Relaxed structures from a DFT study of the Ta vacancy at the 1/2⟨111⟩ 71° mixed dislocation in Ta (Im-3m)

They can include metastable forms and reference structures, such as a clean host or a free molecule. Learned potentials proposed many of the starting structures, and made any amorphous part.

The defect in the perfect supercell (Ta215), relaxed in PBEsol with the first 36 atoms held:
215
Lattice="21.4369 0 -0.9474 12.0583 20.8855 0 0 0 8.5265" pbc="T T T"
Ta 8.039 9.283 0
Ta 12.058 11.603 0
Ta 24.117 13.924 0
Ta 20.097 16.244 0
Ta 10.719 9.283 0.947
Ta 6.699 11.603 0.947
Ta 18.757 13.924 0.947
Ta 22.777 16.244 0.947
Ta 9.379 6.962 1.895
Ta 9.379 11.603 1.895
Ta 21.437 13.924 1.895
Ta 21.437 18.565 1.895
Ta 8.039 9.283 2.842
Ta 12.058 11.603 2.842
Ta 24.117 13.924 2.842
Ta 20.097 16.244 2.842
Ta 10.719 9.283 3.79
Ta 6.699 11.603 3.79
Ta 18.757 13.924 3.79
Ta 22.777 16.244 3.79
Ta 9.379 6.962 4.737
Ta 9.379 11.603 4.737
Ta 21.437 13.924 4.737
Ta 21.437 18.565 4.737
Ta 8.039 9.283 5.684
Ta 12.058 11.603 5.684
Ta 24.117 13.924 5.684
Ta 20.097 16.244 5.684
Ta 10.719 9.283 6.632
Ta 6.699 11.603 6.632
Ta 18.757 13.924 6.632
Ta 22.777 16.244 6.632
Ta 9.379 6.962 7.579
Ta 9.379 11.603 7.579
Ta 21.437 13.924 7.579
Ta 21.437 18.565 7.579
Ta 21.374 0.115 -0.899
Ta 8.036 -0.001 -0.001
Ta 16.109 0.019 0.003
Ta 4.014 2.32 0.008
Ta 12.065 2.321 0.005
Ta 8.035 4.642 0
Ta 16.108 4.626 0.002
Ta 24.085 4.622 -0.003
Ta 20.098 6.922 -0.001
Ta 4.013 6.952 0.004
Ta 12.06 6.963 0
Ta 16.082 9.277 -0.005
Ta 24.113 9.274 0.004
Ta 20.098 11.6 -0.001
Ta 16.077 13.923 0.001
Ta 12.054 16.257 0.006
Ta 28.14 16.253 -0.004
Ta 16.07 18.574 0.005
Ta 24.119 18.566 0.001
Ta 32.155 18.606 0.002
Ta 2.65 0.016 0.946
Ta 10.723 0 0.948
Ta 18.821 0.12 0.9
Ta 6.693 2.32 0.943
Ta 14.744 2.322 0.94
Ta 22.651 2.316 0.903
Ta 18.822 4.525 0.899
Ta 10.722 4.642 0.949
Ta 6.697 6.961 0.947
Ta 14.745 6.953 0.943
Ta 22.773 6.954 0.937
Ta 18.762 9.27 0.942
Ta 14.738 11.604 0.947
Ta 22.775 11.598 0.949
Ta 10.717 13.927 0.948
Ta 26.796 13.924 0.947
Ta 30.819 16.259 0.944
Ta 18.756 18.564 0.948
Ta 26.803 18.575 0.944
Ta 14.734 16.25 0.952
Ta 5.349 0.001 1.889
Ta 13.408 0.008 1.9
Ta 9.38 2.32 1.896
Ta 5.347 4.637 1.889
Ta 13.407 4.636 1.901
Ta 21.461 4.683 1.943
Ta 17.433 6.935 1.876
Ta 25.445 6.954 1.898
Ta 5.355 9.277 1.896
Ta 13.403 9.281 1.893
Ta 21.437 9.269 1.898
Ta 17.416 11.599 1.893
Ta 25.455 11.6 1.897
Ta 13.395 13.929 1.897
Ta 29.474 13.928 1.893
Ta 17.413 16.25 1.895
Ta 25.461 16.245 1.893
Ta 13.394 18.571 1.885
Ta 29.49 18.593 1.878
Ta 17.364 2.318 1.951
Ta 20.098 2.322 2.745
Ta 8.036 0.003 2.841
Ta 3.991 2.318 2.822
Ta 12.057 2.322 2.85
Ta 8.036 4.638 2.841
Ta 16.091 4.65 2.843
Ta 12.063 6.96 2.841
Ta 20.084 6.952 2.842
Ta 16.085 9.272 2.84
Ta 24.117 9.282 2.849
Ta 20.096 11.598 2.84
Ta 16.076 13.926 2.842
Ta 12.058 16.258 2.847
Ta 28.143 16.256 2.839
Ta 16.067 18.571 2.847
Ta 24.122 18.567 2.841
Ta 32.14 18.573 2.845
Ta 28.149 20.878 2.844
Ta 12.08 20.839 2.897
Ta 2.68 0.017 3.788
Ta 10.717 0 3.791
Ta 18.773 0.03 3.763
Ta 6.686 2.32 3.786
Ta 14.742 2.321 3.804
Ta 22.746 2.318 3.76
Ta 2.679 4.622 3.787
Ta 10.717 4.642 3.791
Ta 18.773 4.613 3.759
Ta 6.695 6.958 3.788
Ta 14.74 6.96 3.785
Ta 22.773 6.956 3.802
Ta 18.759 9.279 3.782
Ta 14.739 11.601 3.787
Ta 22.776 11.602 3.791
Ta 10.717 13.93 3.789
Ta 26.799 13.928 3.787
Ta 14.737 16.244 3.797
Ta 30.816 16.25 3.784
Ta 18.753 18.567 3.787
Ta 26.798 18.569 3.785
Ta 5.357 -0.001 4.731
Ta 13.4 0.001 4.744
Ta 9.379 2.321 4.737
Ta 5.357 4.641 4.731
Ta 13.401 4.643 4.744
Ta 17.421 6.958 4.724
Ta 5.359 9.281 4.738
Ta 13.398 9.282 4.737
Ta 21.437 9.278 4.743
Ta 17.419 11.603 4.734
Ta 25.454 11.599 4.74
Ta 13.397 13.924 4.74
Ta 17.418 16.245 4.737
Ta 25.457 16.246 4.736
Ta 29.479 18.571 4.725
Ta 21.421 0.029 4.769
Ta 17.449 2.323 4.768
Ta 21.422 4.612 4.764
Ta 13.395 18.57 4.751
Ta 8.041 0 5.683
Ta 16.078 0.019 5.687
Ta 4.015 2.321 5.67
Ta 12.072 2.321 5.688
Ta 8.041 4.642 5.683
Ta 16.078 4.625 5.687
Ta 24.103 4.649 5.683
Ta 4.018 6.958 5.689
Ta 12.062 6.959 5.687
Ta 20.113 6.954 5.682
Ta 16.079 9.283 5.677
Ta 24.11 9.271 5.688
Ta 20.098 11.598 5.685
Ta 8.04 13.925 5.683
Ta 16.076 13.926 5.687
Ta 12.057 16.248 5.693
Ta 28.136 16.245 5.678
Ta 16.076 18.567 5.689
Ta 24.121 18.569 5.686
Ta 20.097 2.32 5.782
Ta 10.721 0.004 6.634
Ta 6.7 2.32 6.625
Ta 10.722 4.639 6.633
Ta 18.736 4.688 6.577
Ta 22.763 6.934 6.649
Ta 6.694 6.96 6.634
Ta 14.749 6.956 6.627
Ta 18.758 9.269 6.627
Ta 26.792 9.282 6.633
Ta 14.74 11.601 6.632
Ta 22.778 11.599 6.633
Ta 10.719 13.929 6.634
Ta 26.798 13.927 6.63
Ta 14.731 16.255 6.635
Ta 30.816 16.259 6.629
Ta 10.732 18.575 6.633
Ta 18.753 18.567 6.633
Ta 26.807 18.573 6.629
Ta 30.791 20.844 6.584
Ta 14.725 20.878 6.632
Ta 14.767 2.324 6.652
Ta 1.394 2.323 7.524
Ta 5.351 0.006 7.573
Ta 13.41 0.004 7.585
Ta 9.378 2.321 7.579
Ta 17.543 2.326 7.624
Ta 21.373 4.521 7.627
Ta 5.35 4.633 7.574
Ta 13.409 4.641 7.585
Ta 17.422 6.956 7.59
Ta 13.403 9.277 7.579
Ta 21.434 9.268 7.583
Ta 17.421 11.598 7.577
Ta 25.457 11.603 7.58
Ta 13.399 13.928 7.581
Ta 17.413 16.246 7.581
Ta 25.46 16.25 7.578
Ta 13.383 18.593 7.599
Ta 29.48 18.574 7.59
Ta 8.041 13.93 8.525
